Relaxed structures from a DFT study of Sb on Ge's site at the I3 (T2) stacking fault on (0001) in Ge (P63/mmc)

They can include metastable forms, forms that only their symmetry keeps from distorting, and reference structures, such as a clean host or a free molecule. Many lattices were held, and may come from another functional. Learned potentials proposed many of the starting structures, and made any amorphous part.

A periodic cell with the fault and a point defect at one site (191 Ge and 1 Sb atoms, charge +1), relaxed in r2SCAN:
192
Lattice="11.9986 -6.9274 0 0 13.8548 0 0 0 26.3789" pbc="T T T"
Ge 6.005 -3.466 0.014
Ge 9.999 -3.462 0.01
Ge 8.005 -0.001 0.014
Ge 6.001 3.465 0.009
Ge 9.996 3.461 0.015
Ge 0.001 6.934 0.014
Ge 4.002 6.933 0.015
Ge 7.996 6.926 0.015
Ge 2.001 10.391 0.01
Ge 4.142 -0.082 2.434
Ge 2 3.628 2.435
Ge 11.857 6.847 2.436
Ge 9.995 -3.46 2.479
Ge 8.019 -0.006 2.484
Ge 11.996 0.021 2.484
Ge 6.005 3.466 2.479
Ge 9.984 3.452 2.485
Ge 4.004 6.947 2.485
Ge 7.982 6.92 2.486
Ge 2 10.386 2.479
Ge 6.016 10.378 2.484
Ge 8 -2.309 3.328
Ge 11.965 -2.278 3.337
Sb 2 1.155 3.331
Ge 6.042 1.168 3.336
Ge 9.999 1.155 3.331
Ge 4.032 4.648 3.336
Ge 7.997 4.617 3.329
Ge 11.989 4.574 3.337
Ge 2 8.083 3.329
Ge 6 8.081 3.332
Ge 9.955 8.096 3.337
Ge 4.01 11.5 3.336
Ge 7.998 -2.308 5.799
Ge 11.989 -2.302 5.806
Ge 6.008 1.158 5.806
Ge 9.998 1.155 5.801
Ge 4.007 4.624 5.806
Ge 7.999 4.618 5.8
Ge 11.997 4.607 5.807
Ge 2 8.081 5.799
Ge 5.999 8.081 5.801
Ge 9.988 8.086 5.807
Ge 4.001 11.534 5.806
Ge 1.998 1.155 5.976
Ge 6.005 -3.467 6.637
Ge 9.995 -3.461 6.639
Ge 8.005 -0.002 6.637
Ge 6.003 3.466 6.639
Ge 9.994 3.461 6.638
Ge 0 6.934 6.637
Ge 4 6.933 6.638
Ge 7.994 6.924 6.638
Ge 2 10.387 6.639
Ge 4.035 -0.021 6.658
Ge 1.999 3.505 6.658
Ge 11.963 6.907 6.659
Ge 9.997 -3.464 9.112
Ge 4.006 -0.005 9.13
Ge 8 -0.001 9.111
Ge 11.997 0.002 9.111
Ge 1.998 3.473 9.13
Ge 5.999 3.464 9.113
Ge 9.996 3.462 9.112
Ge 3.999 6.929 9.111
Ge 7.996 6.926 9.112
Ge 11.989 6.923 9.131
Ge 1.998 10.39 9.112
Ge 6 10.389 9.111
Ge 7.997 -2.31 9.936
Ge 11.991 -2.305 9.942
Ge 1.998 1.154 9.937
Ge 6.004 1.156 9.942
Ge 9.997 1.154 9.936
Ge 4.003 4.622 9.942
Ge 7.997 4.618 9.938
Ge 11.995 4.61 9.942
Ge 1.998 8.081 9.937
Ge 5.997 8.081 9.937
Ge 9.99 8.084 9.943
Ge 3.999 11.538 9.942
Ge 9.996 -5.771 12.393
Ge 7.998 -2.309 12.388
Ge 11.996 -2.307 12.392
Ge 1.999 1.155 12.39
Ge 6.001 1.157 12.392
Ge 9.999 1.155 12.388
Ge 4.001 4.62 12.392
Ge 7.999 4.619 12.389
Ge 1.999 8.082 12.388
Ge 5.999 8.083 12.389
Ge -0.001 11.544 12.393
Ge 3.999 11.544 12.392
Ge 7.996 -4.617 13.215
Ge 11.997 -4.618 13.213
Ge 1.999 -1.155 13.213
Ge 5.998 -1.154 13.212
Ge 9.996 -1.154 13.214
Ge 3.999 2.31 13.213
Ge 8 2.31 13.215
Ge 1.999 5.773 13.213
Ge 6 5.774 13.215
Ge 9.998 5.773 13.214
Ge -0.001 9.235 13.214
Ge 3.998 9.235 13.214
Ge 7.998 -4.618 15.69
Ge 1.999 -1.154 15.689
Ge 5.998 -1.154 15.688
Ge 9.998 -1.154 15.689
Ge 0 2.31 15.689
Ge 3.998 2.309 15.689
Ge 7.999 2.31 15.69
Ge 1.999 5.773 15.688
Ge 5.999 5.774 15.69
Ge 9.999 5.773 15.689
Ge 0 9.237 15.689
Ge 3.999 9.236 15.689
Ge 9.999 -5.772 16.513
Ge 4 -2.308 16.512
Ge 7.998 -2.308 16.511
Ge 2 1.156 16.513
Ge 5.999 1.156 16.512
Ge 9.999 1.155 16.512
Ge 0 4.619 16.512
Ge 4 4.619 16.512
Ge 8 4.619 16.513
Ge 2 8.082 16.512
Ge 5.999 8.083 16.513
Ge 0 11.547 16.512
Ge 9.999 -5.773 18.964
Ge 4 -2.308 18.963
Ge 7.998 -2.308 18.961
Ge 1.999 1.155 18.965
Ge 5.999 1.155 18.963
Ge 9.999 1.155 18.963
Ge 0 4.619 18.963
Ge 3.999 4.619 18.964
Ge 7.999 4.619 18.963
Ge 2 8.082 18.962
Ge 5.999 8.082 18.964
Ge 0 11.547 18.964
Ge 6 -3.463 19.786
Ge 9.998 -3.462 19.784
Ge 0.001 0.001 19.789
Ge 4 0.001 19.788
Ge 8 0 19.785
Ge 2 3.464 19.788
Ge 6 3.465 19.784
Ge 9.999 3.464 19.786
Ge 0.001 6.929 19.785
Ge 4 6.929 19.786
Ge 7.999 6.928 19.786
Ge 2.001 10.391 19.784
Ge 6.003 -3.464 22.258
Ge 9.999 -3.461 22.255
Ge 0 0.001 22.264
Ge 4.002 0.001 22.262
Ge 8.004 0 22.257
Ge 2.002 3.467 22.262
Ge 6.003 3.466 22.256
Ge 9.998 3.464 22.258
Ge 0.002 6.932 22.258
Ge 4.001 6.932 22.258
Ge 7.998 6.928 22.258
Ge 2.002 10.39 22.256
Ge 9.996 -5.77 23.082
Ge 8 -2.308 23.088
Ge 11.996 -2.305 23.082
Ge 2.001 1.155 23.092
Ge 6.004 1.157 23.081
Ge 10 1.155 23.088
Ge 4.004 4.622 23.082
Ge 8 4.619 23.089
Ge 2.001 8.083 23.089
Ge 6 8.083 23.089
Ge 0 11.542 23.082
Ge 4.001 11.543 23.081
Ge 6.014 1.159 25.55
Ge 7.999 -2.308 25.559
Ge 11.987 -2.298 25.55
Ge 2 1.154 25.569
Ge 9.999 1.155 25.558
Ge 4.011 4.629 25.55
Ge 8 4.619 25.56
Ge 11.996 4.603 25.55
Ge 2.001 8.082 25.559
Ge 6 8.081 25.559
Ge 9.984 8.088 25.551
Ge 4.003 11.53 25.55
Ge 4.015 -0.008 26.352
Ge 2.001 3.481 26.353
Ge 11.985 6.92 26.353

A periodic cell with the fault and a point defect at one site (191 Ge and 1 Sb atoms, charge +1), relaxed in r2SCAN:
192
Lattice="11.9986 -6.9274 0 0 13.8548 0 0 0 26.3789" pbc="T T T"
Ge 6 -3.464 0.027
Ge 9.989 -3.419 0.034
Sb 0 0 0.028
Ge 4.043 -0.013 0.034
Ge 7.999 0 0.028
Ge 9.966 3.434 0.034
Ge 2.009 3.508 0.034
Ge 6 3.465 0.027
Ge -0.001 6.928 0.027
Ge 3.999 6.928 0.028
Ge 7.956 6.915 0.034
Ge 2.034 10.361 0.034
Ge 6.002 -3.464 2.497
Ge 9.998 -3.452 2.504
Ge 4.011 -0.004 2.504
Ge 8 0.001 2.498
Ge 2.001 3.476 2.504
Ge 5.999 3.464 2.498
Ge 9.991 3.459 2.504
Ge 0 6.93 2.498
Ge 4 6.928 2.498
Ge 7.99 6.924 2.504
Ge 2.01 10.386 2.504
Ge 0.001 0.001 2.671
Ge 4.004 -2.312 3.337
Ge 7.994 -2.305 3.334
Ge 6.004 1.158 3.335
Ge 9.998 1.15 3.335
Ge -0.001 4.624 3.337
Ge 4.003 4.622 3.335
Ge 7.994 4.616 3.337
Ge 2 8.076 3.335
Ge 5.994 8.084 3.334
Ge 9.963 -5.752 3.354
Ge 2.035 1.175 3.355
Ge 0 11.505 3.355
Ge 9.99 -5.766 5.824
Ge 4 -2.308 5.808
Ge 7.998 -2.307 5.805
Ge 2.009 1.161 5.824
Ge 6.002 1.157 5.806
Ge 9.999 1.154 5.806
Ge 0 4.62 5.808
Ge 4.002 4.621 5.806
Ge 7.999 4.619 5.808
Ge 2 8.081 5.805
Ge 5.998 8.084 5.805
Ge 0 11.536 5.824
Ge 6.001 -3.462 6.635
Ge 9.998 -3.455 6.641
Ge 0.001 0.002 6.632
Ge 4.008 0 6.641
Ge 8.001 0.002 6.636
Ge 2.003 3.472 6.641
Ge 6 3.465 6.636
Ge 9.995 3.461 6.641
Ge 0.001 6.929 6.636
Ge 4.001 6.929 6.636
Ge 7.993 6.927 6.641
Ge 2.007 10.388 6.641
Ge 6 -3.462 9.109
Ge 9.999 -3.46 9.113
Ge 0.001 0.001 9.107
Ge 4.002 0 9.113
Ge 8 0.002 9.109
Ge 2.001 3.467 9.113
Ge 6 3.465 9.109
Ge 9.998 3.464 9.113
Ge 0.001 6.929 9.109
Ge 4 6.929 9.109
Ge 7.998 6.928 9.113
Ge 2.002 10.391 9.113
Ge 9.998 -5.772 9.931
Ge 4.001 -2.309 9.935
Ge 7.998 -2.307 9.933
Ge 2 1.156 9.931
Ge 6 1.156 9.934
Ge 9.999 1.154 9.934
Ge 0 4.62 9.935
Ge 4.001 4.62 9.934
Ge 7.998 4.619 9.935
Ge 2 8.081 9.934
Ge 5.998 8.084 9.934
Ge 0 11.546 9.931
Ge 10 -5.772 12.383
Ge 4 -2.308 12.385
Ge 7.999 -2.308 12.384
Ge 2 1.156 12.383
Ge 6 1.156 12.385
Ge 10 1.155 12.385
Ge 0.001 4.62 12.386
Ge 4.001 4.619 12.385
Ge 8 4.619 12.385
Ge 2 8.083 12.385
Ge 6 8.084 12.384
Ge 0.001 11.547 12.383
Ge 8 -4.618 13.208
Ge 1.999 -1.154 13.208
Ge 5.999 -1.153 13.207
Ge 9.998 -1.154 13.208
Ge 0 2.31 13.208
Ge 3.999 2.309 13.208
Ge 8 2.31 13.208
Ge 2 5.773 13.208
Ge 5.999 5.774 13.207
Ge 9.999 5.774 13.208
Ge 0 9.238 13.208
Ge 3.999 9.237 13.207
Ge 7.999 -4.618 15.684
Ge 1.999 -1.154 15.684
Ge 5.999 -1.154 15.682
Ge 9.998 -1.155 15.682
Ge -0.001 2.309 15.684
Ge 3.998 2.309 15.685
Ge 7.999 2.309 15.682
Ge 2 5.773 15.683
Ge 5.998 5.774 15.682
Ge 9.998 5.773 15.683
Ge -0.001 9.237 15.684
Ge 3.998 9.237 15.682
Ge 10 -5.773 16.509
Ge 4 -2.309 16.505
Ge 7.998 -2.308 16.506
Ge 1.999 1.155 16.51
Ge 6 1.156 16.506
Ge 9.999 1.154 16.506
Ge 0 4.62 16.505
Ge 4 4.619 16.506
Ge 7.998 4.619 16.504
Ge 2 8.082 16.506
Ge 5.999 8.083 16.506
Ge 0 11.547 16.509
Ge 7.995 -2.308 18.956
Ge 11.996 -2.306 18.955
Ge 1.999 1.155 18.963
Ge 6 1.156 18.957
Ge 9.996 1.151 18.957
Ge 3.999 4.619 18.957
Ge 7.994 4.616 18.955
Ge 11.996 4.616 18.962
Ge 1.998 8.079 18.957
Ge 5.994 8.083 18.956
Ge 9.995 8.082 18.961
Ge 4 11.544 18.955
Ge 11.997 -6.928 19.787
Ge 5.999 -3.464 19.783
Ge 9.997 -3.459 19.776
Ge 4.003 -0.002 19.777
Ge 7.998 0 19.783
Ge 11.997 0.001 19.784
Ge 1.999 3.468 19.777
Ge 5.997 3.463 19.784
Ge 9.994 3.461 19.776
Ge 3.998 6.928 19.783
Ge 7.994 6.926 19.776
Ge 2.002 10.388 19.776
Ge 9.996 -3.448 22.247
Ge 4.014 -0.005 22.248
Ge 2.001 3.479 22.248
Ge 9.987 3.455 22.248
Ge 7.984 6.923 22.247
Ge 2.012 10.381 22.248
Ge 6.001 -3.464 22.257
Ge 0 0 22.268
Ge 7.999 0.001 22.256
Ge 5.997 3.464 22.257
Ge -0.001 6.93 22.258
Ge 3.999 6.927 22.256
Ge 9.983 -5.764 23.05
Ge 4.001 -2.31 23.086
Ge 7.994 -2.306 23.091
Ge 11.997 -2.307 23.087
Ge 2.014 1.163 23.051
Ge 6.003 1.157 23.092
Ge 9.997 1.15 23.091
Ge 4.001 4.621 23.092
Ge 7.996 4.618 23.086
Ge 1.999 8.077 23.091
Ge 5.994 8.083 23.091
Ge -0.001 11.528 23.05
Ge 9.857 -5.691 25.511
Ge 2.14 1.236 25.512
Ge 0 11.382 25.511
Ge 4.005 -2.312 25.556
Ge 7.983 -2.296 25.562
Ge 9.994 1.135 25.562
Ge 6.017 1.162 25.563
Ge -0.001 4.624 25.556
Ge 4.013 4.631 25.563
Ge 7.994 4.616 25.556
Ge 2.002 8.062 25.562
Ge 5.979 8.088 25.562
